Relaxed point defects in Nd3ErO6 (R-3)

Each is one defect in a periodic cell, named by the atoms that it adds and removes. Nearby atoms may have rearranged, and its site needn't be the most stable one. Unless it was free, the lattice is the bulk crystal's, which may come from another functional.

O in place of one Nd atom (Er6Nd17O37, charge -2, atomic moments summing to 0.9 μB), loosely relaxed in r2SCAN:
60
Lattice="4.9711 -8.6101 0 -4.9711 -8.6101 0 0 0 -11.5594" pbc="T T T"
Er 4.902 -8.63 -11.543
O -3.231 -7.494 -10.956
O -1.223 -12.694 -10.908
O 1.941 -11.718 -10.747
O -0.782 -9.583 -10.673
O 3.048 -8.734 -10.487
Nd 0.95 -8.002 -10.105
Nd -2.526 -5.382 -10.059
Nd 1.574 -3.786 -10.101
O 0.617 -1.591 -10.103
O -4.132 -7.209 -9.77
Er -0.018 -11.466 -9.601
O 1.515 -5.931 -9.182
Nd 3.392 -10.588 -9.143
Nd -2.533 -8.949 -9.115
O -0.687 -4.161 -9.121
O -1.144 -7.073 -8.996
O -1.975 -11.202 -8.483
O 1.17 -9.814 -8.495
O 1.039 -13 -8.433
Er -0.06 -5.732 -7.66
O 3.736 -10.183 -6.845
O -3.035 -8.856 -6.802
O -0.79 -15.399 -6.623
Nd 0.843 -13.789 -6.334
O 1.017 -4.375 -6.268
Nd -2.488 -11.144 -6.222
Nd 1.49 -9.517 -6.236
O 0.611 -7.322 -6.248
O -1.757 -5.513 -6.228
Er 4.931 -8.604 -5.72
O -1.094 -12.813 -5.253
O 1.66 -11.715 -5.255
Nd -1.569 -7.692 -5.253
Nd 2.426 -6.087 -5.287
Nd -0.994 -3.453 -5.292
O -0.67 -9.882 -5.248
O 0.739 -1.87 -4.681
O 2.937 -8.407 -4.605
O -3.783 -7.073 -4.578
Er -0.016 -11.483 -3.842
O -1.224 -7.34 -2.978
O 1.927 -5.993 -3.006
O -0.82 -3.94 -3.046
O -1.728 -11.264 -2.458
O 0.632 -13.073 -2.427
O 0.992 -10.119 -2.388
Nd 0.909 -2.332 -2.428
Nd 2.466 -8.27 -2.335
Nd -3.461 -6.673 -2.312
Er -0.038 -5.736 -1.904
O 3.922 -9.978 -1.486
O -3.332 -8.935 -1.548
O -0.677 -15.63 -1.403
Nd -1.53 -13.425 -1.442
Nd 2.429 -11.797 -1.433
Nd -1 -9.216 -1.383
O 0.694 -7.555 -0.824
O -1.962 -5.409 -0.828
O 1.155 -4.171 -0.818

O in place of one Nd atom (Er6Nd17O37, charge -4, atomic moments summing to 0.8 μB), loosely relaxed in r2SCAN:
60
Lattice="4.9711 -8.6101 0 -4.9711 -8.6101 0 0 0 -11.5594" pbc="T T T"
Er -4.922 -8.546 -11.487
O -2.856 -7.639 -11.282
O -1.22 -12.697 -10.911
O 1.905 -11.756 -10.744
O -0.717 -9.614 -10.64
O 3.069 -8.77 -10.56
O 0.632 -1.645 -10.161
Nd 1.013 -7.982 -10.079
Nd -2.604 -5.526 -10.087
Nd 1.57 -3.852 -10.076
O -4.198 -7.293 -9.663
Er -0.014 -11.498 -9.582
Nd 3.395 -10.612 -9.195
Nd -2.536 -8.924 -9.17
O 1.521 -5.951 -9.16
O -0.732 -4.175 -9.13
O -1.164 -7.09 -8.95
O -1.989 -11.228 -8.476
O 1.197 -9.821 -8.484
O 1.014 -13.029 -8.407
Er -0.056 -5.724 -7.716
O 3.739 -10.17 -6.857
O -3.046 -8.85 -6.795
O -0.819 -15.387 -6.562
Nd 0.818 -13.789 -6.323
O 1.011 -4.365 -6.273
Nd -2.497 -11.132 -6.235
Nd 1.504 -9.504 -6.239
O 0.61 -7.316 -6.233
O -1.77 -5.504 -6.216
Er 4.93 -8.577 -5.706
O -0.673 -9.865 -5.263
Nd -1.581 -7.672 -5.255
Nd 2.413 -6.082 -5.279
Nd -1.009 -3.449 -5.32
O -1.112 -12.783 -5.218
O 1.645 -11.686 -5.239
O 0.726 -1.886 -4.702
O 2.927 -8.415 -4.562
O -3.766 -7.072 -4.557
Er -0.032 -11.428 -3.814
O -0.841 -3.953 -3.083
O -1.212 -7.317 -2.974
O 1.935 -5.987 -2.989
O 0.629 -13.041 -2.432
O -1.735 -11.234 -2.427
Nd 0.876 -2.354 -2.449
O 0.943 -10.069 -2.342
Nd 2.476 -8.271 -2.263
Nd -3.432 -6.656 -2.269
Er -0.04 -5.722 -1.895
O -3.422 -8.955 -1.754
O 3.916 -9.984 -1.506
O -0.658 -15.59 -1.372
Nd -1.524 -13.4 -1.436
Nd 2.412 -11.758 -1.404
Nd -1.103 -9.151 -1.292
O 0.677 -7.521 -0.796
O -1.942 -5.326 -0.846
O 1.161 -4.18 -0.814

O in place of one Er atom (Er5Nd18O37, charge +1, atomic moments summing to 1.7 μB), loosely relaxed in r2SCAN:
60
Lattice="4.9711 -8.6101 0 -4.9711 -8.6101 0 0 0 -11.5594" pbc="T T T"
O -0.083 -0.726 -11.539
O -0.796 -9.616 -10.751
O -1.201 -13.089 -10.737
O 1.895 -11.71 -10.73
O 0.492 -1.579 -10.558
Nd 0.884 -8.008 -10.09
Nd -2.473 -5.374 -10.082
Nd 1.519 -3.896 -10.149
O 3.173 -8.411 -9.966
O -3.875 -7.185 -10.001
Er -0.07 -11.478 -9.636
Nd -0.895 -14.987 -9.205
Nd -2.563 -8.855 -9.224
O 1.68 -5.971 -9.154
Nd 3.338 -10.57 -9.14
O -1.07 -7.088 -9.1
O -0.629 -4.112 -9.149
O -2.136 -11.202 -8.647
O 0.75 -13.242 -8.526
O 1.149 -9.925 -8.513
Er 0.002 -5.708 -7.683
O -0.771 -15.384 -6.883
O 3.774 -10.185 -6.887
O -3.004 -8.835 -6.92
Nd 0.938 -13.759 -6.27
Nd -2.456 -11.113 -6.305
O 0.654 -7.308 -6.291
O -1.695 -5.476 -6.288
O 1.067 -4.367 -6.274
Nd 1.527 -9.493 -6.232
Er 0.013 -17.196 -5.784
O -1.049 -12.808 -5.274
O 1.716 -11.699 -5.268
O -0.641 -9.872 -5.262
Nd -1.525 -7.682 -5.305
Nd 2.473 -6.071 -5.307
Nd -0.931 -3.423 -5.285
O -3.76 -7.02 -4.676
O 0.808 -1.821 -4.682
O 3.028 -8.362 -4.643
Er 0.029 -11.468 -3.879
O -1.166 -7.327 -3.011
O 1.938 -5.994 -3.026
O -0.79 -3.806 -2.959
O 0.668 -13.039 -2.406
O -1.655 -11.246 -2.423
O 1.166 -10.125 -2.41
Nd 2.573 -8.165 -2.362
Nd -3.486 -6.675 -2.363
Nd 1.046 -2.308 -2.416
Er -0.011 -5.719 -1.929
O -0.646 -15.588 -1.582
O -3.147 -8.876 -1.601
Nd -1.481 -13.449 -1.452
Nd -0.818 -9.189 -1.461
Nd 2.404 -11.889 -1.422
O 1.234 -4.17 -0.859
O -0.834 -1.463 -0.92
O 0.803 -7.526 -0.811
O -1.97 -5.497 -0.808

O in place of one Er atom (Er5Nd18O37, charge -1), loosely relaxed in r2SCAN:
60
Lattice="4.9711 -8.6101 0 -4.9711 -8.6101 0 0 0 -11.5594" pbc="T T T"
O -0.493 -0.928 -11.316
O -0.801 -9.615 -10.757
O -1.192 -13.085 -10.748
O 1.891 -11.696 -10.748
O 0.568 -1.64 -10.548
Nd 1.506 -3.862 -10.165
Nd 0.886 -7.996 -10.07
Nd -2.484 -5.362 -10.064
O -3.874 -7.137 -9.938
O 3.069 -8.316 -9.686
Er -0.073 -11.463 -9.637
Nd -2.597 -8.845 -9.282
Nd -0.917 -14.979 -9.179
Nd 3.344 -10.501 -9.208
O -1.078 -7.082 -9.07
O 1.652 -5.91 -9.146
O -0.648 -4.106 -9.127
O -2.132 -11.202 -8.639
O 0.756 -13.198 -8.492
O 1.092 -9.961 -8.488
Er -0.002 -5.685 -7.695
O -0.758 -15.361 -6.85
O 3.784 -10.178 -6.896
O -3.008 -8.842 -6.942
Nd 0.945 -13.754 -6.266
Nd -2.446 -11.106 -6.312
Nd 1.538 -9.5 -6.265
O 0.672 -7.301 -6.303
O -1.686 -5.462 -6.27
O 1.07 -4.355 -6.268
Er -4.949 -8.584 -5.797
O -1.04 -12.8 -5.289
O 1.729 -11.692 -5.285
O -0.632 -9.87 -5.28
Nd -1.509 -7.671 -5.311
Nd 2.476 -6.058 -5.311
Nd -0.913 -3.401 -5.279
O 3.036 -8.352 -4.656
O -3.74 -7.039 -4.681
O 0.819 -1.806 -4.699
Er 0.045 -11.472 -3.872
O -1.093 -7.28 -3.072
O 1.949 -5.999 -3.048
O -0.781 -3.823 -2.986
O 0.689 -13.074 -2.459
O -1.609 -11.273 -2.433
O 1.179 -10.144 -2.444
Nd 2.595 -8.189 -2.355
Nd 1.088 -2.256 -2.388
Nd -3.477 -6.771 -2.338
Er 0.012 -5.718 -1.945
O -3.075 -8.905 -1.664
O -0.661 -15.58 -1.626
Nd -1.458 -13.458 -1.463
Nd -0.844 -9.173 -1.483
Nd 2.423 -11.909 -1.446
O -0.839 -1.578 -1.047
O 1.255 -4.179 -0.869
O 0.834 -7.516 -0.812
O -1.956 -5.519 -0.799

O in place of one Er atom (Er5Nd18O37, charge -3), loosely relaxed in r2SCAN:
60
Lattice="4.9711 -8.6101 0 -4.9711 -8.6101 0 0 0 -11.5594" pbc="T T T"
O -1.198 -13.082 -10.764
O 1.94 -11.697 -10.82
O -0.793 -9.643 -10.786
O 0.662 -1.615 -10.393
Nd 0.909 -8.008 -10.131
Nd -2.454 -5.367 -10.147
O 3.13 -8.354 -9.966
O -3.826 -7.153 -9.966
Nd 1.535 -3.805 -10.048
Er -0.005 -11.478 -9.67
Nd -0.89 -15.024 -9.276
Nd 3.381 -10.483 -9.253
Nd -2.568 -8.87 -9.279
O -0.684 -4.186 -9.179
O -1.035 -7.085 -9.121
O 1.682 -5.954 -9.116
O 0.675 -1.797 -8.887
O 0.809 -13.232 -8.551
O -1.836 -11.29 -8.53
O 1.127 -9.91 -8.528
Er -0.031 -5.716 -7.733
O -0.779 -15.374 -6.931
O 3.688 -10.163 -6.866
O -2.983 -8.795 -6.886
Nd 0.905 -13.755 -6.315
Nd -2.48 -11.09 -6.343
Nd 1.491 -9.505 -6.274
O 0.626 -7.301 -6.296
O -1.724 -5.471 -6.303
O 1.033 -4.347 -6.323
Er 4.956 -8.591 -5.827
O -1.085 -12.806 -5.347
O 1.676 -11.707 -5.299
O -0.683 -9.865 -5.307
Nd -1.55 -7.659 -5.306
Nd 2.436 -6.053 -5.326
Nd -0.944 -3.408 -5.312
O 2.992 -8.314 -4.708
O -3.803 -7.01 -4.698
O 0.74 -1.79 -4.702
Er -0.043 -11.471 -3.885
O -1.151 -7.293 -3.072
O 1.905 -5.903 -3.092
O -0.803 -3.964 -3.089
O 0.616 -13.041 -2.495
O -1.716 -11.243 -2.484
O 1.013 -10.111 -2.512
Nd 2.597 -8.262 -2.358
Nd -3.545 -6.725 -2.343
Nd 0.878 -2.187 -2.339
Er -0.016 -5.716 -1.968
O 3.804 -10.047 -1.68
O -0.719 -15.491 -1.63
O -3.158 -8.859 -1.633
Nd -1.557 -13.403 -1.494
Nd 2.424 -11.821 -1.538
Nd -0.926 -9.168 -1.511
O -1.994 -5.514 -0.863
O 0.792 -7.527 -0.84
O 1.153 -4.135 -0.798

O in place of one Er atom (Er5Nd18O37, charge -5), loosely relaxed in r2SCAN:
60
Lattice="4.9711 -8.6101 0 -4.9711 -8.6101 0 0 0 -11.5594" pbc="T T T"
O 2.059 -11.711 -10.855
O 0.825 -1.803 -10.925
O -1.12 -13.078 -10.791
O -0.732 -9.668 -10.823
Nd -2.415 -5.41 -10.18
Nd 0.955 -8.036 -10.107
O 3.217 -8.34 -9.954
O -3.843 -7.173 -10.021
Nd 1.589 -3.736 -9.935
Er 0.127 -11.464 -9.711
Nd -2.722 -9.015 -9.392
Nd -0.872 -14.972 -9.293
Nd 3.719 -10.461 -9.24
O -1.037 -7.134 -9.156
O -0.656 -4.217 -9.21
O 1.699 -5.988 -9.058
O 0.893 -13.256 -8.579
O -1.653 -11.321 -8.557
O 1.225 -9.907 -8.579
O 0.848 -1.962 -8.305
Er -0.066 -5.731 -7.743
O -0.777 -15.317 -6.967
O -2.945 -8.611 -6.942
O 3.588 -10.14 -6.84
Nd -2.611 -11.022 -6.469
Nd 0.917 -13.718 -6.322
Nd 1.454 -9.521 -6.315
O 0.607 -7.312 -6.323
O -1.719 -5.422 -6.281
O 0.99 -4.374 -6.297
Er 4.958 -8.592 -5.923
O -1.109 -12.794 -5.386
Nd 2.43 -6.024 -5.376
O -0.743 -9.847 -5.338
Nd -1.564 -7.639 -5.343
O 1.647 -11.689 -5.243
Nd -0.904 -3.331 -5.238
O 2.969 -8.281 -4.766
O 0.719 -1.716 -4.849
O -3.829 -6.963 -4.734
Er -0.165 -11.443 -3.921
O -1.147 -7.258 -3.099
O 1.877 -5.894 -3.133
O -0.792 -3.901 -2.993
O 0.959 -10.079 -2.59
O 0.558 -13.017 -2.529
O -1.767 -11.222 -2.386
Nd 2.543 -8.229 -2.443
Nd -3.56 -6.681 -2.409
Er -0.021 -5.696 -1.973
O -0.737 -15.495 -1.702
O 3.675 -9.989 -1.682
Nd 0.824 -2.101 -1.658
Nd 2.351 -11.808 -1.582
O -3.11 -8.723 -1.599
Nd -1.592 -13.409 -1.485
Nd -0.91 -9.128 -1.518
O -2.03 -5.504 -0.91
O 0.801 -7.536 -0.848
O 1.178 -4.319 -0.693

O in place of one Er atom (Er5Nd18O37, charge -2, atomic moments summing to 0.9 μB), loosely relaxed in r2SCAN:
60
Lattice="4.9711 -8.6101 0 -4.9711 -8.6101 0 0 0 -11.5594" pbc="T T T"
O -0.049 -2 -11.198
O 1.891 -11.684 -10.752
O -1.18 -13.073 -10.742
O -0.785 -9.614 -10.726
Nd 0.937 -7.992 -10.114
Nd -2.446 -5.336 -10.087
Nd 1.555 -3.867 -10.126
O 0.691 -1.527 -10.089
O 3.153 -8.356 -9.918
O -3.794 -7.145 -9.913
Er -0.045 -11.459 -9.624
Nd -0.869 -15.016 -9.23
Nd 3.354 -10.484 -9.208
Nd -2.485 -8.802 -9.178
O -1.009 -7.044 -9.095
O 1.703 -5.925 -9.116
O -0.619 -4.097 -9.118
O -2.057 -11.203 -8.57
O 0.775 -13.204 -8.503
O 1.121 -9.909 -8.498
Er 0.013 -5.68 -7.686
O -0.748 -15.366 -6.893
O 3.782 -10.149 -6.889
O -2.993 -8.814 -6.883
Nd 0.936 -13.745 -6.268
Nd -2.466 -11.091 -6.263
Nd 1.535 -9.49 -6.251
O 0.653 -7.29 -6.291
O -1.694 -5.461 -6.285
O 1.057 -4.34 -6.266
Er 0.005 -17.184 -5.77
O -1.052 -12.794 -5.315
O 1.713 -11.679 -5.285
O -0.644 -9.851 -5.301
Nd -1.518 -7.65 -5.275
Nd 2.467 -6.043 -5.305
Nd -0.921 -3.401 -5.254
O 3.005 -8.316 -4.7
O -3.763 -7.008 -4.668
O 0.782 -1.79 -4.672
Er 0 -11.449 -3.86
O 1.928 -5.912 -3.079
O -1.129 -7.3 -3.05
O -0.793 -3.957 -3.037
O 0.669 -13.035 -2.479
O -1.678 -11.24 -2.459
O 1.037 -10.102 -2.472
Nd 2.58 -8.222 -2.363
Nd -3.508 -6.731 -2.308
Nd 0.923 -2.189 -2.288
Er -0.001 -5.722 -1.955
O 3.803 -10.025 -1.757
O -0.69 -15.506 -1.626
O -3.129 -8.861 -1.583
Nd -1.504 -13.416 -1.495
Nd 2.426 -11.816 -1.484
Nd -0.904 -9.166 -1.468
O 0.804 -7.522 -0.811
O -1.966 -5.491 -0.795
O 1.224 -4.195 -0.824

O in place of one Er atom (Er5Nd18O37, charge -4, atomic moments summing to 0.9 μB), loosely relaxed in r2SCAN:
60
Lattice="4.9711 -8.6101 0 -4.9711 -8.6101 0 0 0 -11.5594" pbc="T T T"
O -1.156 -13.078 -10.796
O 2.019 -11.697 -10.833
O -0.786 -9.66 -10.789
O 0.722 -1.681 -10.55
Nd -2.436 -5.389 -10.154
Nd 0.921 -8.033 -10.103
O 3.165 -8.333 -9.958
O -3.842 -7.162 -9.979
Nd 1.568 -3.766 -10.025
Er 0.082 -11.468 -9.691
Nd -0.892 -14.99 -9.283
Nd -2.68 -8.946 -9.294
Nd 3.612 -10.457 -9.236
O -0.665 -4.214 -9.21
O -1.045 -7.119 -9.118
O 1.686 -5.966 -9.088
O 0.85 -13.25 -8.565
O 1.185 -9.907 -8.552
O -1.714 -11.349 -8.539
O 0.787 -1.952 -8.386
Er -0.047 -5.723 -7.745
O -0.782 -15.364 -6.936
O -2.972 -8.705 -6.858
O 3.638 -10.14 -6.814
Nd -2.561 -11.068 -6.448
Nd 0.896 -13.743 -6.323
Nd 1.468 -9.51 -6.304
O 0.616 -7.304 -6.307
O -1.735 -5.455 -6.303
O 0.999 -4.364 -6.293
Er 4.945 -8.585 -5.826
O -1.112 -12.796 -5.374
O 1.649 -11.704 -5.29
O -0.718 -9.862 -5.338
Nd -1.552 -7.648 -5.313
Nd 2.423 -6.037 -5.339
Nd -0.96 -3.389 -5.304
O 2.972 -8.29 -4.713
O -3.822 -6.981 -4.697
O 0.711 -1.773 -4.682
Er -0.097 -11.454 -3.915
O -1.154 -7.288 -3.069
O 1.883 -5.904 -3.103
O -0.816 -3.964 -3.079
O 0.592 -13.028 -2.514
O -1.736 -11.237 -2.469
O 0.973 -10.098 -2.528
Nd 2.566 -8.255 -2.381
Nd -3.558 -6.714 -2.361
Nd 0.858 -2.176 -2.296
Er -0.024 -5.714 -1.959
O -0.735 -15.491 -1.659
O 3.768 -10.037 -1.727
O -3.166 -8.838 -1.66
Nd 2.395 -11.811 -1.553
Nd -1.573 -13.401 -1.497
Nd -0.94 -9.16 -1.497
O -2.015 -5.512 -0.881
O 0.781 -7.529 -0.828
O 1.156 -4.161 -0.803

Nd in place of one O atom (Er6Nd19O35, charge +1, atomic moments summing to 1.3 μB), loosely relaxed in r2SCAN:
60
Lattice="4.9711 -8.6101 0 -4.9711 -8.6101 0 0 0 -11.5594" pbc="T T T"
O -1.165 -12.829 -10.786
O 2.007 -11.652 -10.735
O -0.784 -9.597 -10.741
O -3.808 -7.223 -10.299
Nd 0.873 -8 -10.23
Nd -2.372 -5.366 -10.143
Nd 1.557 -3.736 -10.082
O 0.646 -1.582 -10.103
O 3.301 -8.349 -10.018
Er 0.039 -11.347 -9.607
Nd -0.732 -14.699 -9.502
O -1.022 -7.076 -9.16
O 1.781 -6.001 -9.153
Nd 3.472 -10.64 -9.138
Nd -2.551 -8.884 -9.094
O -0.585 -4.157 -9.117
O 0.873 -13.221 -8.577
O -1.931 -11.165 -8.525
O 1.225 -9.823 -8.431
Nd 2.796 -7.86 -7.693
Er 0.035 -5.746 -7.72
O 3.742 -10.148 -6.823
O -2.942 -8.889 -6.786
Nd 0.948 -13.805 -6.315
Nd -2.427 -11.164 -6.27
O 0.722 -7.371 -6.332
O -1.679 -5.541 -6.323
O 1.032 -4.377 -6.274
Nd 1.405 -9.723 -6.001
Er -4.844 -8.706 -5.615
O -1.051 -12.873 -5.275
Nd -1.494 -7.684 -5.281
Nd -0.938 -3.499 -5.283
O 1.693 -11.876 -5.168
O -0.739 -9.934 -5.138
Nd 2.359 -5.93 -5.136
O 3.002 -8.283 -4.783
O -3.767 -7.026 -4.664
O 0.787 -1.915 -4.641
Er -0.054 -11.593 -3.787
O -1.214 -7.323 -3.008
O -0.781 -3.939 -3.018
O 1.945 -5.979 -2.926
O 1.058 -10.132 -2.517
O -1.73 -11.294 -2.398
Nd 2.516 -8.277 -2.433
Nd -3.467 -6.664 -2.367
Nd 0.921 -2.337 -2.365
O 0.608 -13.102 -2.348
Er -0.033 -5.742 -1.899
Nd 2.436 -11.81 -1.457
Nd -0.963 -9.218 -1.488
O -0.684 -15.644 -1.367
Nd -1.549 -13.446 -1.405
O 3.891 -9.959 -1.436
O -3.298 -8.877 -1.437
O 0.775 -7.608 -0.895
O -1.972 -5.477 -0.839
O 1.156 -4.175 -0.771
Er -0.004 -0.038 0.001

Nd in place of one O atom (Er6Nd19O35, charge +3), relaxed in r2SCAN:
60
Lattice="4.9711 -8.6101 0 -4.9711 -8.6101 0 0 0 -11.5594" pbc="T T T"
O -1.112 -12.858 -10.763
O 2.031 -11.653 -10.705
O -0.725 -9.606 -10.75
Nd 0.838 -7.986 -10.342
O -3.813 -7.219 -10.264
Nd -2.337 -5.366 -10.182
Nd 1.585 -3.708 -10.076
O 0.669 -1.575 -10.076
O 3.273 -8.341 -9.98
Er 0.085 -11.34 -9.576
Nd -0.663 -14.674 -9.545
O -0.974 -7.06 -9.204
Nd 3.519 -10.671 -9.136
Nd -2.507 -8.89 -9.104
O -0.541 -4.163 -9.148
O 1.878 -5.995 -8.974
O 0.874 -13.25 -8.575
O -1.897 -11.158 -8.525
O 1.286 -9.803 -8.35
Nd 2.587 -7.822 -7.801
Er -0.026 -5.706 -7.699
O 3.727 -10.094 -6.849
O -2.982 -8.873 -6.818
O 0.748 -7.38 -6.407
Nd 0.966 -13.814 -6.296
Nd -2.437 -11.163 -6.276
O -1.678 -5.545 -6.292
O 1.031 -4.395 -6.247
Nd 1.433 -9.768 -5.912
Er -4.878 -8.711 -5.634
O -1.05 -12.904 -5.315
Nd -1.525 -7.702 -5.283
O 1.69 -11.884 -5.162
O -0.718 -9.948 -5.169
Nd -0.923 -3.501 -5.246
Nd 2.369 -5.948 -5.108
O 2.971 -8.3 -4.761
O -3.792 -7.028 -4.685
O 0.769 -1.891 -4.646
Er -0.085 -11.627 -3.778
O -1.238 -7.323 -3.029
O -0.791 -3.92 -3.009
O 1.942 -5.961 -2.947
O 1.051 -10.134 -2.563
O -1.749 -11.295 -2.412
Nd 2.521 -8.287 -2.421
Nd -3.487 -6.665 -2.374
Nd 0.908 -2.334 -2.359
O 0.588 -13.11 -2.35
Er -0.055 -5.729 -1.926
Nd 2.415 -11.802 -1.457
Nd -0.98 -9.222 -1.532
Nd -1.564 -13.443 -1.405
O 3.879 -9.957 -1.409
O -3.309 -8.876 -1.426
O -0.706 -15.631 -1.29
O 0.752 -7.597 -0.943
O -1.988 -5.479 -0.86
O 1.159 -4.191 -0.747
Er 0.005 -0.054 -0.001

Nd in place of one O atom (Er6Nd19O35, charge +5), loosely relaxed in r2SCAN:
60
Lattice="4.9711 -8.6101 0 -4.9711 -8.6101 0 0 0 -11.5594" pbc="T T T"
Nd 0.987 -13.896 -11.49
Er 0.037 -0.138 -11.451
O -1.143 -13.16 -10.927
O -0.819 -9.709 -10.753
O 1.933 -12.024 -10.676
O 3.277 -8.401 -10.199
Nd 0.9 -8.074 -10.173
O -3.926 -7.186 -10.178
Nd 1.495 -3.809 -10.192
O 0.646 -1.61 -10.172
Er -0.062 -11.435 -9.548
O 1.721 -6.001 -9.256
Nd 3.44 -10.592 -9.159
Nd -2.49 -9.032 -9.149
Nd -1.049 -15.045 -9.009
Nd -2.266 -5.45 -9.034
O -0.472 -4.098 -8.979
O -0.929 -7.282 -8.887
O -2.018 -11.316 -8.576
O 1.209 -9.958 -8.59
O 0.575 -13.345 -8.469
Er 0.345 -5.8 -7.628
O 3.744 -10.224 -6.937
O -3.026 -8.955 -6.939
O -0.876 -15.418 -6.806
O -1.79 -5.484 -6.743
Nd -2.465 -11.219 -6.254
Nd 1.539 -9.57 -6.275
Nd 0.788 -13.748 -6.174
O 0.734 -7.379 -6.23
O 1.107 -4.484 -6.135
Er -0.021 -0.059 -5.852
Nd -1.485 -7.763 -5.553
Nd -0.944 -3.476 -5.412
O -0.638 -9.937 -5.322
O 1.691 -11.77 -5.172
O -1.09 -12.882 -5.072
Nd 2.482 -6.159 -5.146
O -3.713 -7.046 -4.898
O 0.732 -1.86 -4.802
O 3.016 -8.474 -4.627
Er -0.026 -11.408 -3.866
O -1.125 -7.28 -3.225
O -0.794 -3.837 -3.114
O 2.064 -6.086 -2.872
Nd -3.245 -6.664 -2.765
Nd 0.818 -2.121 -2.573
O -1.831 -11.07 -2.531
Nd 2.306 -8.404 -2.441
O 0.973 -10.206 -2.312
O 0.523 -13.238 -2.149
Er -0.026 -5.724 -1.97
Nd -1.803 -13.13 -1.646
Nd 2.619 -11.76 -1.542
O -3.44 -8.576 -1.541
O 3.864 -9.794 -1.445
Nd -1.045 -9.128 -1.416
O -1.985 -5.492 -1.033
O 0.647 -7.573 -0.864
O 1.046 -3.99 -0.927

Nd in place of one O atom (Er6Nd19O35, charge -1, atomic moments summing to 1.1 μB), loosely relaxed in r2SCAN:
60
Lattice="4.9711 -8.6101 0 -4.9711 -8.6101 0 0 0 -11.5594" pbc="T T T"
O -1.202 -12.715 -10.824
O 2.009 -11.626 -10.739
O -0.814 -9.574 -10.736
O -3.731 -7.24 -10.424
Nd 0.86 -8.005 -10.195
O 3.285 -8.349 -10.146
Nd -2.37 -5.34 -10.116
Nd 1.567 -3.727 -10.078
O 0.652 -1.58 -10.118
Nd -0.708 -14.733 -9.621
Er 0.019 -11.333 -9.603
O 1.758 -5.953 -9.231
Nd 3.48 -10.575 -9.11
O -1.036 -7.069 -9.121
O -0.598 -4.127 -9.065
Nd -2.618 -8.839 -9.033
O 0.848 -13.201 -8.609
O -1.947 -11.138 -8.5
O 1.225 -9.8 -8.469
Nd 2.815 -7.783 -7.716
Er 0.077 -5.753 -7.709
O 3.711 -10.174 -6.776
O -2.901 -8.919 -6.725
Nd 0.896 -13.836 -6.354
O -1.693 -5.558 -6.355
O 0.692 -7.39 -6.28
O 1.035 -4.391 -6.251
Nd -2.427 -11.179 -6.234
Nd 1.437 -9.681 -5.991
Er -4.877 -8.681 -5.67
Nd -1.491 -7.689 -5.271
Nd -0.964 -3.513 -5.314
O -1.058 -12.871 -5.232
O 1.689 -11.908 -5.173
Nd 2.409 -6.003 -5.161
O -0.755 -9.933 -5.087
O 0.767 -1.921 -4.663
O 2.979 -8.37 -4.622
O -3.771 -7.036 -4.647
Er -0.017 -11.586 -3.806
O -1.211 -7.323 -2.989
O -0.786 -3.958 -3.035
O 1.964 -5.982 -2.914
O 1.055 -10.15 -2.453
O -1.722 -11.309 -2.407
Nd 2.518 -8.282 -2.372
Nd -3.458 -6.667 -2.366
Nd 0.927 -2.358 -2.413
O 0.622 -13.104 -2.338
Er -0.019 -5.748 -1.9
O 3.92 -9.992 -1.452
Nd -0.965 -9.232 -1.471
O -3.294 -8.906 -1.499
O -0.658 -15.652 -1.381
Nd -1.531 -13.441 -1.406
Nd 2.449 -11.817 -1.444
O 0.743 -7.603 -0.882
O -1.948 -5.461 -0.823
O 1.15 -4.171 -0.782
Er 0.031 -0.072 -0.024

Nd in place of one O atom (Er6Nd19O35, charge -3, atomic moments summing to 1.1 μB), loosely relaxed in r2SCAN:
60
Lattice="4.9711 -8.6101 0 -4.9711 -8.6101 0 0 0 -11.5594" pbc="T T T"
Er 0.02 -0.069 -11.445
O -1.208 -12.757 -10.797
O 1.977 -11.665 -10.745
O -0.717 -9.599 -10.745
Nd 0.952 -8.012 -10.256
O -3.788 -7.25 -10.17
Nd -2.392 -5.383 -10.199
Nd 1.54 -3.727 -10.099
O 3.322 -8.384 -9.942
O 0.657 -1.574 -9.947
Er 0.046 -11.35 -9.606
Nd -0.757 -14.71 -9.547
O -0.988 -7.083 -9.283
O 1.78 -5.988 -9.237
O -0.626 -4.175 -9.216
Nd 3.447 -10.657 -9.078
Nd -2.498 -8.868 -9.046
O 0.846 -13.217 -8.621
O -1.908 -11.145 -8.559
O 1.235 -9.847 -8.42
Er 0.024 -5.765 -7.809
Nd 2.823 -7.873 -7.556
O 3.746 -10.157 -6.791
O -2.894 -8.865 -6.773
O 0.657 -7.402 -6.458
O -1.755 -5.543 -6.541
O 1.016 -4.303 -6.543
Nd 0.88 -13.837 -6.353
Nd -2.404 -11.136 -6.297
Nd 1.437 -9.728 -5.884
Er -4.865 -8.734 -5.386
Nd -1.436 -7.603 -5.275
Nd -0.921 -3.597 -5.265
O -1.117 -12.847 -5.248
O 1.686 -11.983 -5.155
O -0.778 -9.896 -5.073
Nd 2.164 -5.839 -5.134
O 2.946 -8.081 -4.959
O -3.714 -6.932 -4.738
O 0.9 -2.108 -4.748
Er -0.061 -11.596 -3.812
O -0.803 -3.828 -2.952
O -1.322 -7.394 -2.945
O 2.072 -6.053 -2.858
O 1.131 -10.116 -2.604
Nd 2.743 -8.326 -2.527
O 0.57 -13.134 -2.359
O -1.735 -11.252 -2.398
Nd -3.572 -6.776 -2.41
Nd 0.847 -2.166 -2.446
Er -0.017 -5.754 -2.025
Nd 2.437 -11.832 -1.477
Nd -0.914 -9.207 -1.488
Nd -1.587 -13.419 -1.401
O 3.864 -10.019 -1.154
O -3.22 -8.888 -1.203
O -0.691 -15.611 -1.134
O 0.772 -7.595 -0.902
O -1.965 -5.478 -0.871
O 1.131 -4.197 -0.77
